Relaxed structures: Fm-3m Co2FeAl(100) on R-3m CuAlO2(01-12)

2 cells of Co2FeAl(100) on 2 of CuAlO2(01-12), with [010] along [2-1-10]; the film is strained by +4.2% and +0.4% in the plane and −2.5% along its normal. The learned potential PET-MAD placed the film on the substrate, for up to three pairs of terminations. DFT then relaxed up to 6 Å on each side of the interface, with the rest of the substrate held and the rest of the film rigid, and the same atoms of each slab alone.

The interface (26 Al, 20 Co, 16 Cu, 10 Fe and 32 O atoms), relaxed in r2SCAN+rVV10:
104
Lattice="5.6686 0 0 0 5.8806 0 0 0 44.8" pbc="T T F"
O 1.416 2.818 6.527
O 4.25 2.818 6.527
Cu 1.417 1.032 7.015
Cu 4.252 1.032 7.015
Al 2.834 3.791 7.091
Al 5.668 3.791 7.091
O 1.416 5.087 7.436
O 4.251 5.087 7.436
O 2.833 3.541 8.925
O 5.668 3.541 8.925
Cu 0.001 1.752 9.396
Cu 2.835 1.752 9.396
Al 1.416 4.711 9.366
Al 4.25 4.711 9.366
O 0 5.853 9.874
O 2.834 5.853 9.874
O 1.417 4.255 11.222
O 4.251 4.255 11.222
Cu 1.417 2.466 11.732
Cu 4.252 2.466 11.732
Al 0 5.406 11.732
Al 2.834 5.406 11.732
O 1.417 0.677 12.25
O 4.252 0.677 12.25
O 0 4.937 13.571
O 2.834 4.937 13.571
Al 1.417 0.208 14.089
Al 4.252 0.208 14.089
Cu 0 3.148 14.089
Cu 2.834 3.148 14.089
O 0 1.36 14.608
O 2.834 1.36 14.608
O 1.417 5.62 15.929
O 4.252 5.62 15.929
Al 0 0.891 16.447
Al 2.834 0.891 16.447
Cu 1.417 3.832 16.447
Cu 4.252 3.832 16.447
O 1.417 2.043 16.965
O 4.252 2.043 16.965
O 0 0.422 18.287
O 2.834 0.422 18.287
Al 1.417 1.574 18.805
Al 4.252 1.574 18.805
Cu 0 4.515 18.805
Cu 2.834 4.515 18.805
O 0 2.729 19.32
O 2.834 2.729 19.317
O 1.42 1.112 20.648
O 4.249 1.113 20.648
Al 0 2.263 21.157
Al 2.834 2.266 21.157
Cu 1.427 5.213 21.174
Cu 4.241 5.213 21.174
O 1.427 3.425 21.673
O 4.242 3.425 21.672
O 0 1.802 22.991
O 2.834 1.816 23.034
Al 1.404 2.974 23.502
Al 4.264 2.973 23.502
Cu 2.835 0.019 23.58
Cu 5.667 0.043 23.727
O 0 4.045 24.006
O 2.834 4.059 24.093
Al 0 1.217 26.024
Al 2.834 4.205 25.975
Fe 2.835 1.208 26.082
Fe 0 4.225 26.059
Co 1.425 2.718 27.289
Co 4.244 2.718 27.289
Co 1.426 5.64 27.336
Co 4.242 5.64 27.336
Fe 0 1.246 28.777
Al 2.834 1.254 28.781
Al 0 4.171 28.768
Fe 2.834 4.177 28.785
Co 1.416 2.714 30.125
Co 4.253 2.714 30.125
Co 1.416 5.652 30.125
Co 4.253 5.652 30.125
Al 0 1.244 31.531
Fe 2.834 1.244 31.531
Fe 0 4.184 31.531
Al 2.834 4.184 31.531
Co 1.417 2.714 32.906
Co 4.252 2.714 32.906
Co 1.417 5.655 32.906
Co 4.252 5.655 32.906
Fe 0 1.244 34.281
Al 2.834 1.244 34.281
Al 0 4.184 34.281
Fe 2.834 4.184 34.281
Co 1.417 2.714 35.656
Co 4.252 2.714 35.656
Co 1.417 5.655 35.656
Co 4.252 5.655 35.656
Al 0 1.244 37.031
Fe 2.834 1.244 37.031
Fe 0 4.184 37.031
Al 2.834 4.184 37.031
Co 1.417 2.714 38.406
Co 4.252 2.714 38.406
Co 1.417 5.655 38.406
Co 4.252 5.655 38.406

The strained slab of Fm-3m Co2FeAl(100) alone (10 Al, 20 Co and 10 Fe atoms), relaxed in r2SCAN+rVV10:
40
Lattice="5.6686 0 0 0 5.8806 0 0 0 25.6" pbc="T T F"
Al 0 1.342 6.572
Fe 2.835 1.342 6.648
Fe 0 4.282 6.648
Al 2.834 4.282 6.572
Co 1.417 2.812 7.875
Co 4.252 2.813 7.875
Co 1.417 5.753 7.875
Co 4.251 5.752 7.875
Fe 0 1.342 9.364
Al 2.834 1.342 9.35
Al 0 4.282 9.35
Fe 2.834 4.282 9.364
Co 1.417 2.812 10.705
Co 4.252 2.812 10.705
Co 1.417 5.753 10.705
Co 4.252 5.753 10.705
Al 0 1.342 12.113
Fe 2.834 1.342 12.113
Fe 0 4.282 12.113
Al 2.834 4.282 12.113
Co 1.417 2.812 13.488
Co 4.252 2.812 13.488
Co 1.417 5.753 13.488
Co 4.252 5.753 13.488
Fe 0 1.342 14.862
Al 2.834 1.342 14.862
Al 0 4.282 14.862
Fe 2.834 4.282 14.862
Co 1.417 2.812 16.237
Co 4.252 2.812 16.237
Co 1.417 5.753 16.237
Co 4.252 5.753 16.237
Al 0 1.342 17.612
Fe 2.834 1.342 17.612
Fe 0 4.282 17.612
Al 2.834 4.282 17.612
Co 1.417 2.812 18.987
Co 4.252 2.812 18.987
Co 1.417 5.753 18.987
Co 4.252 5.753 18.987

The interface (26 Al, 20 Co, 16 Cu, 10 Fe and 32 O atoms), relaxed in r2SCAN+rVV10:
104
Lattice="5.6686 0 0 0 5.8806 0 0 0 44.8" pbc="T T F"
O 1.416 2.818 6.556
O 4.25 2.818 6.556
Cu 1.417 1.032 7.044
Cu 4.252 1.032 7.044
Al 2.834 3.791 7.12
Al 5.668 3.791 7.12
O 1.416 5.087 7.465
O 4.251 5.087 7.465
O 2.833 3.541 8.954
O 5.668 3.541 8.954
Cu 0.001 1.752 9.425
Cu 2.835 1.752 9.425
Al 1.416 4.711 9.395
Al 4.25 4.711 9.395
O 0 5.853 9.903
O 2.834 5.853 9.903
O 1.417 4.255 11.251
O 4.251 4.255 11.251
Cu 1.417 2.466 11.761
Cu 4.252 2.466 11.761
Al 0 5.406 11.761
Al 2.834 5.406 11.761
O 1.417 0.677 12.279
O 4.252 0.677 12.279
O 0 4.937 13.6
O 2.834 4.937 13.6
Al 1.417 0.208 14.118
Al 4.252 0.208 14.118
Cu 0 3.148 14.118
Cu 2.834 3.148 14.118
O 0 1.36 14.636
O 2.834 1.36 14.636
O 1.417 5.62 15.958
O 4.252 5.62 15.958
Al 0 0.891 16.476
Al 2.834 0.891 16.476
Cu 1.417 3.832 16.476
Cu 4.252 3.832 16.476
O 1.417 2.043 16.994
O 4.252 2.043 16.994
O 0 0.422 18.315
O 2.834 0.422 18.315
Al 1.417 1.574 18.834
Al 4.252 1.574 18.834
Cu 0 4.515 18.834
Cu 2.834 4.515 18.834
O 0.001 2.729 19.346
O 2.833 2.729 19.347
O 1.418 1.112 20.685
O 4.251 1.116 20.684
Al 0.003 2.273 21.186
Al 2.831 2.276 21.185
Cu 1.418 5.207 21.199
Cu 4.251 5.211 21.188
O 1.416 3.413 21.693
O 4.252 3.417 21.679
O 2.84 1.838 23.08
O 5.664 1.837 23.076
Cu 2.843 0.047 23.536
Al 4.252 3.024 23.526
Cu 5.668 0.053 23.568
Al 1.415 3.008 23.569
O 2.833 4.133 23.936
O 5.667 4.124 23.962
Co 2.811 1.422 25.714
Co 5.665 1.425 25.794
Co 2.964 4.345 25.866
Co 5.474 4.494 25.872
Fe 1.394 2.923 27.163
Al 4.246 2.861 27.246
Al 1.409 5.86 27.207
Fe 4.231 0.039 27.253
Co 2.798 1.46 28.599
Co 5.666 1.458 28.605
Co 2.812 4.392 28.561
Co 5.652 4.399 28.56
Al 1.399 2.937 29.98
Fe 4.231 2.93 29.975
Fe 1.399 5.862 29.975
Al 4.229 5.865 29.98
Co 2.815 1.457 31.357
Co 5.649 1.457 31.357
Co 2.815 4.398 31.357
Co 5.649 4.398 31.357
Fe 1.397 2.927 32.732
Al 4.232 2.927 32.732
Al 1.397 5.868 32.732
Fe 4.232 5.868 32.732
Co 2.815 1.457 34.107
Co 5.649 1.457 34.107
Co 2.815 4.398 34.107
Co 5.649 4.398 34.107
Al 1.397 2.927 35.482
Fe 4.232 2.927 35.482
Fe 1.397 5.868 35.482
Al 4.232 5.868 35.482
Co 2.815 1.457 36.857
Co 5.649 1.457 36.857
Co 2.815 4.398 36.857
Co 5.649 4.398 36.857
Fe 1.397 2.927 38.231
Al 4.232 2.927 38.231
Al 1.397 5.868 38.231
Fe 4.232 5.868 38.231

The strained slab of Fm-3m Co2FeAl(100) alone (10 Al, 20 Co and 10 Fe atoms), relaxed in r2SCAN+rVV10:
40
Lattice="5.6686 0 0 0 5.8806 0 0 0 25.6" pbc="T T F"
Co 0.009 1.399 6.468
Co 2.843 1.399 6.468
Co 0.009 4.339 6.468
Co 2.844 4.34 6.468
Al 4.261 2.869 7.949
Al 1.426 5.809 7.949
Fe 1.426 2.869 7.995
Fe 4.261 5.809 7.995
Co 0.009 1.399 9.334
Co 2.844 1.399 9.335
Co 0.009 4.339 9.335
Co 2.843 4.339 9.334
Al 1.426 2.869 10.746
Fe 4.261 2.869 10.729
Fe 1.426 5.809 10.729
Al 4.261 5.809 10.746
Co 0.009 1.399 12.113
Co 2.843 1.399 12.113
Co 0.009 4.339 12.113
Co 2.843 4.339 12.113
Fe 1.426 2.869 13.488
Al 4.261 2.869 13.488
Al 1.426 5.809 13.488
Fe 4.261 5.809 13.488
Co 0.009 1.399 14.862
Co 2.843 1.399 14.862
Co 0.009 4.339 14.862
Co 2.843 4.339 14.862
Al 1.426 2.869 16.237
Fe 4.261 2.869 16.237
Fe 1.426 5.809 16.237
Al 4.261 5.809 16.237
Co 0.009 1.399 17.612
Co 2.843 1.399 17.612
Co 0.009 4.339 17.612
Co 2.843 4.339 17.612
Fe 1.426 2.869 18.987
Al 4.261 2.869 18.987
Al 1.426 5.809 18.987
Fe 4.261 5.809 18.987
